Relaxed structures from a DFT study of an adlayer of Cp on Si-terminated NiSi2(111)

They can include metastable forms and reference structures, such as a clean host or a free molecule. Learned potentials proposed many of the starting structures, and made any amorphous part.

A slab (C25H25Ni48Si96), relaxed in rev-vdW-DF2 with the first 72 atoms held:
194
Lattice="13.3188 0 0 -6.6594 11.5344 0 0 0 30" pbc="T T F"
Si 2.22 0 6
Si 8.879 0 6
Si -1.11 1.922 6
Si 5.549 1.922 6
Si 2.22 3.845 6
Si 8.879 3.845 6
Si -1.11 5.767 6
Si 5.55 5.767 6
Si -4.44 7.69 6
Si 2.22 7.69 6
Si -1.11 9.612 6
Si 5.55 9.612 6
Ni 4.44 0 6.785
Ni 11.099 0 6.785
Ni 1.11 1.922 6.785
Ni 7.769 1.922 6.785
Ni -2.22 3.845 6.785
Ni 4.44 3.845 6.785
Ni 1.11 5.767 6.785
Ni 7.769 5.767 6.785
Ni -2.22 7.69 6.785
Ni 4.44 7.69 6.785
Ni -5.549 9.612 6.785
Ni 1.11 9.612 6.785
Si 0 0 7.57
Si 6.659 0 7.57
Si 3.33 1.922 7.57
Si 9.989 1.922 7.57
Si 0 3.845 7.57
Si 6.659 3.845 7.57
Si -3.33 5.767 7.57
Si 3.33 5.767 7.57
Si 0 7.69 7.57
Si 6.659 7.69 7.57
Si -3.33 9.612 7.57
Si 3.33 9.612 7.57
Si 4.44 0 9.139
Si 11.099 0 9.139
Si 1.11 1.922 9.139
Si 7.769 1.922 9.139
Si -2.22 3.845 9.139
Si 4.44 3.845 9.139
Si 1.11 5.767 9.139
Si 7.769 5.767 9.139
Si -2.22 7.69 9.139
Si 4.44 7.69 9.139
Si -5.549 9.612 9.139
Si 1.11 9.612 9.139
Ni 0 0 9.924
Ni 6.659 0 9.924
Ni 3.33 1.922 9.924
Ni 9.989 1.922 9.924
Ni 0 3.845 9.924
Ni 6.659 3.845 9.924
Ni -3.33 5.767 9.924
Ni 3.33 5.767 9.924
Ni 0 7.69 9.924
Ni 6.659 7.69 9.924
Ni -3.33 9.612 9.924
Ni 3.33 9.612 9.924
Si 2.22 0 10.709
Si 8.879 0 10.709
Si -1.11 1.922 10.709
Si 5.549 1.922 10.709
Si 2.22 3.845 10.709
Si 8.879 3.845 10.709
Si -1.11 5.767 10.709
Si 5.55 5.767 10.709
Si -4.44 7.69 10.709
Si 2.22 7.69 10.709
Si -1.11 9.612 10.709
Si 5.55 9.612 10.709
Si 6.685 0.026 12.288
Si 3.359 1.942 12.287
Si 9.977 1.92 12.296
Si 0.014 3.856 12.274
Si 6.657 3.857 12.293
Si 3.345 5.795 12.287
Si 9.962 5.752 12.297
Si 0.026 7.699 12.267
Si 6.646 7.697 12.305
Si -3.336 9.615 12.272
Si 3.337 9.621 12.313
Si 6.656 11.512 12.28
Ni 12.205 1.913 13.014
Ni -1.096 5.765 13.008
Ni -1.09 9.632 13.008
Ni -4.427 11.522 13.025
Ni 8.889 0.009 13.094
Ni 5.571 1.938 13.068
Ni 8.85 3.823 13.085
Ni 2.244 3.879 13.052
Ni 5.551 5.768 13.065
Ni 2.215 7.694 13.07
Ni 8.857 7.698 13.057
Ni 5.556 9.618 13.079
Si 1.119 1.918 13.627
Si -2.212 7.688 13.624
Si 4.447 0.003 13.82
Si 11.094 3.839 13.792
Si 7.763 1.91 13.924
Si 4.449 3.848 13.889
Si 1.103 5.771 13.885
Si 7.761 5.771 13.877
Si 4.436 7.694 13.862
Si -5.553 9.617 13.916
Si 1.113 9.614 13.856
Si 4.447 11.531 13.898
Si 2.206 0.019 15.43
Si -1.096 1.916 15.413
Si -1.139 5.775 15.404
Si -1.137 9.603 15.371
Si 5.555 1.933 15.488
Si 8.851 3.814 15.521
Si 2.232 3.924 15.475
Si 5.541 5.773 15.499
Si 2.222 7.678 15.507
Si 8.788 7.722 15.535
Si 2.239 11.522 15.534
Si 5.55 9.61 15.569
Ni 1.134 1.996 15.804
Ni -2.306 7.697 15.802
Ni 11.097 3.844 16.048
Ni 4.427 0.003 16.1
Ni 4.433 7.669 16.128
Ni 1.071 9.592 16.139
Ni 11.13 0.019 16.197
Ni 4.43 3.829 16.194
Ni 1.048 5.779 16.199
Ni 7.779 5.767 16.154
Ni -5.539 9.68 16.227
Ni 7.746 1.864 16.28
Si 3.219 1.88 16.892
Si -0.021 3.746 16.906
Si -3.238 5.815 16.931
Si -0.179 7.684 16.884
Si -0.074 11.437 16.874
Si 0.096 0.194 17.002
Si 10.07 1.977 16.953
Si 6.641 3.899 16.98
Si 3.303 5.76 16.987
Si 6.627 7.716 17.042
Si -3.235 9.551 16.958
Si 3.302 9.589 16.999
C 7.81 1.932 18.383
C -1.339 7.679 18.445
C 0.733 1.296 18.527
C 2.283 1.528 18.644
C -2.301 6.46 18.644
C 9.294 2.13 18.733
C 0.16 2.756 18.652
C -2.291 8.903 18.658
C 7.08 3.227 18.769
H 7.394 1.042 18.878
C 3.308 9.239 18.938
H -1.768 5.549 18.958
H 7.812 7.203 18.979
H 1.818 7.524 19.037
C 6.772 7.585 18.984
H 4.232 8.653 19.021
H -1.754 9.812 18.976
H 2.816 0.657 19.057
H -0.855 2.775 19.081
H 9.709 1.311 19.335
H 6.138 3.079 19.324
H 5.63 5.628 19.303
H -0.689 7.665 19.346
C 9.331 3.447 19.416
C 2.083 8.527 19.369
H 0.44 0.784 19.47
C 2.363 2.76 19.472
C 1.193 3.437 19.476
C 8.114 4.028 19.469
C -3.245 7.006 19.65
H 7.242 9.73 19.596
C 5.849 6.633 19.661
C -3.243 8.361 19.651
C 3.293 10.498 19.708
H 4.11 11.217 19.677
H 10.243 3.865 19.848
C 6.692 8.816 19.817
H 3.285 3.103 19.944
H 7.886 4.983 19.941
H 1.034 4.407 19.951
C 1.395 9.329 20.234
H 9.445 6.386 20.288
H -3.896 8.981 20.267
C 2.142 10.556 20.44
H 0.443 9.097 20.711
C 5.33 7.234 20.768
C 5.864 8.583 20.872
H 1.835 11.372 21.096
H 4.612 6.793 21.459
H 5.605 9.294 21.656

A slab (C25H25Ni48Si96), relaxed in rev-vdW-DF2 with the first 72 atoms held:
194
Lattice="13.3188 0 0 -6.6594 11.5344 0 0 0 30" pbc="T T F"
Si 2.22 0 6
Si 8.879 0 6
Si -1.11 1.922 6
Si 5.549 1.922 6
Si 2.22 3.845 6
Si 8.879 3.845 6
Si -1.11 5.767 6
Si 5.55 5.767 6
Si -4.44 7.69 6
Si 2.22 7.69 6
Si -1.11 9.612 6
Si 5.55 9.612 6
Ni 4.44 0 6.785
Ni 11.099 0 6.785
Ni 1.11 1.922 6.785
Ni 7.769 1.922 6.785
Ni -2.22 3.845 6.785
Ni 4.44 3.845 6.785
Ni 1.11 5.767 6.785
Ni 7.769 5.767 6.785
Ni -2.22 7.69 6.785
Ni 4.44 7.69 6.785
Ni -5.549 9.612 6.785
Ni 1.11 9.612 6.785
Si 0 0 7.57
Si 6.659 0 7.57
Si 3.33 1.922 7.57
Si 9.989 1.922 7.57
Si 0 3.845 7.57
Si 6.659 3.845 7.57
Si -3.33 5.767 7.57
Si 3.33 5.767 7.57
Si 0 7.69 7.57
Si 6.659 7.69 7.57
Si -3.33 9.612 7.57
Si 3.33 9.612 7.57
Si 4.44 0 9.139
Si 11.099 0 9.139
Si 1.11 1.922 9.139
Si 7.769 1.922 9.139
Si -2.22 3.845 9.139
Si 4.44 3.845 9.139
Si 1.11 5.767 9.139
Si 7.769 5.767 9.139
Si -2.22 7.69 9.139
Si 4.44 7.69 9.139
Si -5.549 9.612 9.139
Si 1.11 9.612 9.139
Ni 0 0 9.924
Ni 6.659 0 9.924
Ni 3.33 1.922 9.924
Ni 9.989 1.922 9.924
Ni 0 3.845 9.924
Ni 6.659 3.845 9.924
Ni -3.33 5.767 9.924
Ni 3.33 5.767 9.924
Ni 0 7.69 9.924
Ni 6.659 7.69 9.924
Ni -3.33 9.612 9.924
Ni 3.33 9.612 9.924
Si 2.22 0 10.709
Si 8.879 0 10.709
Si -1.11 1.922 10.709
Si 5.549 1.922 10.709
Si 2.22 3.845 10.709
Si 8.879 3.845 10.709
Si -1.11 5.767 10.709
Si 5.55 5.767 10.709
Si -4.44 7.69 10.709
Si 2.22 7.69 10.709
Si -1.11 9.612 10.709
Si 5.55 9.612 10.709
Si 3.328 1.907 12.277
Si 9.993 1.914 12.28
Si 0.01 3.87 12.279
Si 6.67 3.868 12.274
Si -3.333 5.805 12.284
Si 3.325 5.809 12.289
Si 0.006 7.721 12.308
Si 6.671 7.725 12.293
Si -3.322 9.617 12.299
Si 3.331 9.611 12.302
Si -6.651 11.526 12.286
Si 0.013 11.523 12.295
Ni -1.085 1.919 13.032
Ni 5.567 1.916 13.028
Ni 2.214 3.856 13.025
Ni 8.869 3.858 13.027
Ni -1.111 5.803 13.038
Ni 5.557 5.812 13.046
Ni 2.235 11.532 13.05
Ni -4.433 7.704 13.072
Ni 2.218 7.699 13.081
Ni -1.116 9.622 13.081
Ni 5.542 9.62 13.074
Ni -4.439 11.532 13.05
Si -2.22 3.851 13.642
Si 4.439 3.852 13.617
Si 7.788 1.919 13.84
Si 4.436 0.005 13.87
Si 11.108 0.011 13.859
Si 1.13 1.921 13.863
Si 1.097 5.781 13.875
Si 7.769 5.784 13.866
Si -2.22 7.709 13.918
Si 4.425 7.715 13.912
Si -5.551 9.617 13.877
Si 1.111 9.621 13.88
Si 5.598 1.942 15.416
Si -1.048 1.96 15.422
Si 2.244 3.863 15.43
Si 8.898 3.871 15.427
Si -1.092 5.853 15.495
Si 5.573 5.872 15.464
Si -4.449 7.708 15.518
Si 5.521 9.649 15.51
Si -4.434 11.527 15.479
Si 2.235 11.527 15.488
Si 2.175 7.701 15.592
Si -1.123 9.638 15.555
Ni -2.172 3.921 15.819
Ni 4.505 3.928 15.791
Ni 11.127 0.097 16.133
Ni 7.831 1.941 16.13
Ni 4.442 0.083 16.154
Ni 1.189 1.944 16.164
Ni 1.084 5.742 16.159
Ni 7.76 5.769 16.161
Ni -2.234 7.71 16.214
Ni 4.405 7.724 16.217
Ni 1.098 9.634 16.15
Ni 7.736 9.623 16.157
Si 6.668 0.052 16.943
Si 3.458 2.119 16.938
Si 10.072 2.075 16.919
Si -0.082 3.808 16.935
Si 6.593 3.813 16.886
Si 3.347 5.663 16.898
Si 10.002 5.681 16.931
Si 0.028 0.05 16.952
Si 6.653 7.69 16.981
Si -3.364 9.674 16.991
Si 3.343 9.725 17.028
Si -0.023 7.675 17.129
C 10.672 3.138 18.452
C 4.103 3.191 18.48
C -1.105 3.353 18.625
C 5.653 3.42 18.621
C 3.533 4.642 18.632
C 10.107 4.584 18.633
H 2.466 7.078 18.898
H 0.642 9.068 18.911
C -3.317 9.79 18.949
H -0.583 2.446 18.969
H 6.185 2.536 19.008
H 9.063 4.601 18.987
H 2.507 4.662 19.033
C 3.394 9.905 18.978
C 0.389 7.998 19.052
H -2.226 9.836 19.099
H 2.885 0.458 19.296
H -3.773 7.585 19.29
H 3.059 8.908 19.316
H 5.634 9.642 19.305
H 10.36 2.592 19.364
H 3.805 2.664 19.413
H 1.448 11.054 19.35
C -1.053 4.505 19.549
C 5.721 4.625 19.483
C 4.552 5.303 19.487
C 1.581 7.232 19.51
C -4.044 8.619 19.491
C 4.744 10.239 19.5
C -4.063 10.957 19.466
C 2.524 10.987 19.511
C -2.226 5.183 19.562
H 6.634 4.952 19.984
H 4.387 6.258 19.992
H -0.154 4.804 20.087
H -2.408 6.09 20.134
C -0.549 7.892 20.205
C -5.134 9.063 20.184
C -5.137 10.511 20.18
C 4.658 11.38 20.243
C 9.942 0.301 20.258
H -1.527 8.361 20.256
H 7.43 8.435 20.659
H -5.873 11.136 20.679
H 12.136 0.35 20.755
H 9.574 1.167 20.808
C 1.367 6.765 20.77
C 0.052 7.197 21.209
H 2.063 6.17 21.361
H -0.379 6.991 22.188

A slab (C25H25Ni48Si96), relaxed in rev-vdW-DF2 with the first 72 atoms held:
194
Lattice="13.3188 0 0 -6.6594 11.5344 0 0 0 30" pbc="T T F"
Si 2.22 0 6
Si 8.879 0 6
Si -1.11 1.922 6
Si 5.549 1.922 6
Si 2.22 3.845 6
Si 8.879 3.845 6
Si -1.11 5.767 6
Si 5.55 5.767 6
Si -4.44 7.69 6
Si 2.22 7.69 6
Si -1.11 9.612 6
Si 5.55 9.612 6
Ni 4.44 0 6.785
Ni 11.099 0 6.785
Ni 1.11 1.922 6.785
Ni 7.769 1.922 6.785
Ni -2.22 3.845 6.785
Ni 4.44 3.845 6.785
Ni 1.11 5.767 6.785
Ni 7.769 5.767 6.785
Ni -2.22 7.69 6.785
Ni 4.44 7.69 6.785
Ni -5.549 9.612 6.785
Ni 1.11 9.612 6.785
Si 0 0 7.57
Si 6.659 0 7.57
Si 3.33 1.922 7.57
Si 9.989 1.922 7.57
Si 0 3.845 7.57
Si 6.659 3.845 7.57
Si -3.33 5.767 7.57
Si 3.33 5.767 7.57
Si 0 7.69 7.57
Si 6.659 7.69 7.57
Si -3.33 9.612 7.57
Si 3.33 9.612 7.57
Si 4.44 0 9.139
Si 11.099 0 9.139
Si 1.11 1.922 9.139
Si 7.769 1.922 9.139
Si -2.22 3.845 9.139
Si 4.44 3.845 9.139
Si 1.11 5.767 9.139
Si 7.769 5.767 9.139
Si -2.22 7.69 9.139
Si 4.44 7.69 9.139
Si -5.549 9.612 9.139
Si 1.11 9.612 9.139
Ni 0 0 9.924
Ni 6.659 0 9.924
Ni 3.33 1.922 9.924
Ni 9.989 1.922 9.924
Ni 0 3.845 9.924
Ni 6.659 3.845 9.924
Ni -3.33 5.767 9.924
Ni 3.33 5.767 9.924
Ni 0 7.69 9.924
Ni 6.659 7.69 9.924
Ni -3.33 9.612 9.924
Ni 3.33 9.612 9.924
Si 2.22 0 10.709
Si 8.879 0 10.709
Si -1.11 1.922 10.709
Si 5.549 1.922 10.709
Si 2.22 3.845 10.709
Si 8.879 3.845 10.709
Si -1.11 5.767 10.709
Si 5.55 5.767 10.709
Si -4.44 7.69 10.709
Si 2.22 7.69 10.709
Si -1.11 9.612 10.709
Si 5.55 9.612 10.709
Si 6.689 0.016 12.278
Si 13.31 0.003 12.274
Si 10.009 1.917 12.306
Si 3.305 1.951 12.296
Si 0.001 3.84 12.287
Si 6.684 3.865 12.291
Si 3.338 5.799 12.302
Si 9.986 5.765 12.294
Si 0.03 7.694 12.27
Si 6.667 7.714 12.283
Si -3.344 9.632 12.28
Si 3.346 9.624 12.293
Ni 2.19 0.01 13.02
Ni 5.561 1.932 13.017
Ni 8.895 3.844 13.041
Ni -1.084 5.756 13.043
Ni 5.585 5.801 13.041
Ni -1.081 9.628 13.005
Ni -1.085 1.914 13.071
Ni 2.187 3.893 13.095
Ni 2.217 7.717 13.077
Ni 8.856 7.7 13.066
Ni 5.566 9.616 13.062
Ni 2.232 11.528 13.066
Si -2.207 7.7 13.607
Si 4.422 0.002 13.738
Si 4.448 3.867 13.706
Si 7.79 1.923 13.82
Si -2.209 3.829 13.84
Si 4.443 7.702 13.846
Si 1.13 1.92 13.905
Si 1.1 5.813 13.919
Si 7.786 5.753 13.904
Si -5.552 9.626 13.887
Si 1.104 9.634 13.926
Si 4.447 11.526 13.862
Si 2.199 0.002 15.443
Si 5.538 1.936 15.39
Si -1.13 5.764 15.438
Si -1.129 9.629 15.393
Si -1.064 1.883 15.497
Si 8.908 3.802 15.519
Si 2.159 3.924 15.526
Si 5.599 5.783 15.488
Si 8.782 7.661 15.521
Si 2.222 7.759 15.493
Si 5.571 9.614 15.482
Si 2.218 11.527 15.524
Ni -2.319 7.683 15.777
Ni 4.395 3.905 15.924
Ni -2.254 11.509 15.966
Ni 7.749 1.906 16.083
Ni -2.172 3.824 16.108
Ni 4.438 7.701 16.113
Ni 4.467 11.513 16.14
Ni 1.197 1.934 16.219
Ni 7.784 5.696 16.209
Ni -5.541 9.617 16.184
Ni 1.038 5.917 16.272
Ni 1.033 9.655 16.271
Si 10.011 1.898 16.946
Si -3.25 5.811 16.936
Si 3.379 5.763 16.883
Si -0.257 7.777 16.9
Si -3.244 9.568 16.87
Si 0.037 0.018 16.991
Si 3.568 1.933 16.959
Si 0.004 3.807 16.974
Si 6.554 3.752 16.96
Si 6.623 7.663 17.008
Si 3.316 9.614 16.966
Si 6.482 0.157 17.073
C 1.193 5.842 18.343
C -1.434 7.72 18.462
C 4.744 2.04 18.555
C -2.419 6.513 18.643
C -2.392 8.945 18.597
C 5.716 3.261 18.691
C 0.516 4.518 18.729
C 2.675 5.708 18.711
C 5.687 0.822 18.823
C 9.976 1.85 18.903
H 0.758 6.699 18.869
H 5.209 4.186 18.992
H -1.933 5.614 19.047
C 6.665 7.771 18.95
H -1.858 9.835 18.951
H 9.193 2.6 19.113
H 7.701 8.129 19.054
H 3.098 6.593 19.211
H 5.581 9.747 19.219
H -1.526 11.508 19.247
H 2.123 11.455 19.162
H -1.505 3.106 19.344
H -0.398 4.663 19.325
C 9.675 0.489 19.41
H 4.073 2.084 19.435
H -0.826 7.744 19.394
C 11.303 2.161 19.484
C 1.562 3.778 19.477
C 2.731 4.45 19.498
H 7.004 5.593 19.485
C -3.41 8.437 19.546
C 5.666 8.704 19.515
C -3.431 7.085 19.564
C 6.697 2.758 19.693
C 6.415 6.491 19.652
C 6.669 1.412 19.776
H 1.382 2.813 19.957
H 3.613 4.123 20.042
H 9.19 6.474 20.138
H -4.077 9.092 20.11
C 10.715 0.064 20.182
C 11.734 1.093 20.216
H 7.375 3.406 20.254
H 7.309 0.816 20.425
C 4.907 8.032 20.428
C 5.378 6.66 20.519
H 4.122 10.639 20.688
H 12.677 1.022 20.758
H 4.077 8.439 21.007
H 4.963 5.902 21.184

A slab (C30H30Ni48Si96), relaxed in rev-vdW-DF2 with the first 72 atoms held:
204
Lattice="13.3188 0 0 -6.6594 11.5344 0 0 0 30" pbc="T T F"
Si 2.22 0 6
Si 8.879 0 6
Si -1.11 1.922 6
Si 5.549 1.922 6
Si 2.22 3.845 6
Si 8.879 3.845 6
Si -1.11 5.767 6
Si 5.55 5.767 6
Si -4.44 7.69 6
Si 2.22 7.69 6
Si -1.11 9.612 6
Si 5.55 9.612 6
Ni 4.44 0 6.785
Ni 11.099 0 6.785
Ni 1.11 1.922 6.785
Ni 7.769 1.922 6.785
Ni -2.22 3.845 6.785
Ni 4.44 3.845 6.785
Ni 1.11 5.767 6.785
Ni 7.769 5.767 6.785
Ni -2.22 7.69 6.785
Ni 4.44 7.69 6.785
Ni -5.549 9.612 6.785
Ni 1.11 9.612 6.785
Si 0 0 7.57
Si 6.659 0 7.57
Si 3.33 1.922 7.57
Si 9.989 1.922 7.57
Si 0 3.845 7.57
Si 6.659 3.845 7.57
Si -3.33 5.767 7.57
Si 3.33 5.767 7.57
Si 0 7.69 7.57
Si 6.659 7.69 7.57
Si -3.33 9.612 7.57
Si 3.33 9.612 7.57
Si 4.44 0 9.139
Si 11.099 0 9.139
Si 1.11 1.922 9.139
Si 7.769 1.922 9.139
Si -2.22 3.845 9.139
Si 4.44 3.845 9.139
Si 1.11 5.767 9.139
Si 7.769 5.767 9.139
Si -2.22 7.69 9.139
Si 4.44 7.69 9.139
Si -5.549 9.612 9.139
Si 1.11 9.612 9.139
Ni 0 0 9.924
Ni 6.659 0 9.924
Ni 3.33 1.922 9.924
Ni 9.989 1.922 9.924
Ni 0 3.845 9.924
Ni 6.659 3.845 9.924
Ni -3.33 5.767 9.924
Ni 3.33 5.767 9.924
Ni 0 7.69 9.924
Ni 6.659 7.69 9.924
Ni -3.33 9.612 9.924
Ni 3.33 9.612 9.924
Si 2.22 0 10.709
Si 8.879 0 10.709
Si -1.11 1.922 10.709
Si 5.549 1.922 10.709
Si 2.22 3.845 10.709
Si 8.879 3.845 10.709
Si -1.11 5.767 10.709
Si 5.55 5.767 10.709
Si -4.44 7.69 10.709
Si 2.22 7.69 10.709
Si -1.11 9.612 10.709
Si 5.55 9.612 10.709
Si 6.699 0.02 12.28
Si 13.306 0.005 12.293
Si 10.005 1.92 12.31
Si 3.308 1.952 12.301
Si 0.001 3.835 12.292
Si 6.685 3.871 12.29
Si 3.342 5.803 12.302
Si 9.987 5.762 12.288
Si 0.034 7.693 12.264
Si 6.664 7.718 12.288
Si -3.344 9.636 12.284
Si 3.346 9.626 12.297
Ni 2.191 0.014 13.024
Ni 5.571 1.937 13.015
Ni 8.889 3.852 13.041
Ni -1.081 5.754 13.033
Ni 5.586 5.803 13.043
Ni 8.861 7.695 13.045
Ni -1.073 9.627 12.995
Ni -1.093 1.913 13.07
Ni 2.189 3.898 13.088
Ni 2.215 7.715 13.079
Ni 5.559 9.621 13.059
Ni 2.243 11.531 13.074
Si -2.207 7.7 13.589
Si 4.433 0.004 13.714
Si 4.449 3.869 13.702
Si 7.798 1.926 13.831
Si -2.212 3.831 13.833
Si 4.442 7.707 13.846
Si 1.121 1.925 13.891
Si 1.098 5.813 13.914
Si 7.784 5.76 13.905
Si -5.554 9.623 13.867
Si 1.111 9.64 13.918
Si 4.456 11.526 13.905
Si 5.547 1.944 15.387
Si -1.133 5.767 15.422
Si -1.127 9.643 15.377
Si 2.173 0.003 15.494
Si 8.906 0.002 15.542
Si -1.087 1.894 15.536
Si 8.898 3.818 15.519
Si 2.158 3.933 15.521
Si 5.6 5.807 15.499
Si 8.788 7.656 15.501
Si 2.217 7.764 15.492
Si 5.576 9.619 15.526
Ni -2.308 7.688 15.754
Ni 4.399 3.925 15.918
Ni -2.268 11.516 15.934
Ni 7.767 1.911 16.094
Ni -2.188 3.84 16.098
Ni 4.429 7.713 16.11
Ni 7.778 9.592 16.138
Ni 1.177 1.957 16.18
Ni 7.783 5.714 16.216
Ni 4.491 11.519 16.198
Ni 1.017 5.922 16.269
Ni 1.036 9.663 16.254
Si -3.256 9.55 16.829
Si 3.563 1.952 16.943
Si 6.56 3.766 16.943
Si -3.244 5.828 16.917
Si 3.363 5.78 16.867
Si -0.258 7.799 16.89
Si 6.485 0.135 17.024
Si 9.985 1.937 17.013
Si -0.011 3.816 16.966
Si 3.31 9.621 16.975
Si 0.103 0.031 17.113
Si 6.613 7.671 17.05
C 1.135 5.847 18.346
C -1.447 7.764 18.441
C 4.769 2.028 18.525
C -2.398 6.533 18.61
C -2.437 8.961 18.575
H -3.808 11.281 18.647
H 11.558 1.751 18.707
C 5.761 3.229 18.668
C 0.482 4.51 18.73
C 2.624 5.727 18.685
C 5.691 0.789 18.752
C 10.467 1.881 18.908
H 0.695 6.698 18.877
H 5.281 4.147 19.028
H -1.864 5.66 19.001
C 6.518 7.72 19.012
H -1.934 9.859 18.952
H 7.098 10.176 19.007
C -6.064 11.269 19.02
H 3.045 6.612 19.186
H 7.499 8.192 19.207
H -1.518 11.483 19.197
C 2.031 0.008 19.313
H -0.436 4.589 19.332
H 4.104 2.075 19.406
C 1.552 3.775 19.439
C 2.714 4.458 19.445
H -0.846 7.799 19.378
H 5.123 9.507 19.352
H 3.298 11.248 19.406
H 10.555 4.081 19.496
H 7.146 5.59 19.496
C -3.43 7.066 19.532
C -3.451 8.416 19.515
C 6.745 1.334 19.642
C 6.797 2.682 19.588
C 5.389 8.486 19.61
C 6.446 6.399 19.69
C 10.004 0.747 19.751
C 10.317 3.066 19.796
H 1.383 2.806 19.902
H 3.617 4.128 19.954
H 7.548 3.298 20.083
H 9.213 6.431 20.108
H -4.121 9.056 20.091
C -0.111 0.295 20.205
H 7.431 0.699 20.194
H 12.137 0.235 20.373
C 2.138 0.597 20.535
C 4.759 7.704 20.529
C 5.418 6.409 20.582
H 3.066 0.89 21.029
C 9.702 1.215 20.994
C 9.897 2.652 21.023
C 0.806 0.772 21.09
H 3.902 7.997 21.136
H 5.135 5.59 21.244
H 9.357 0.616 21.838
H 9.726 3.289 21.892
H 0.584 1.204 22.066
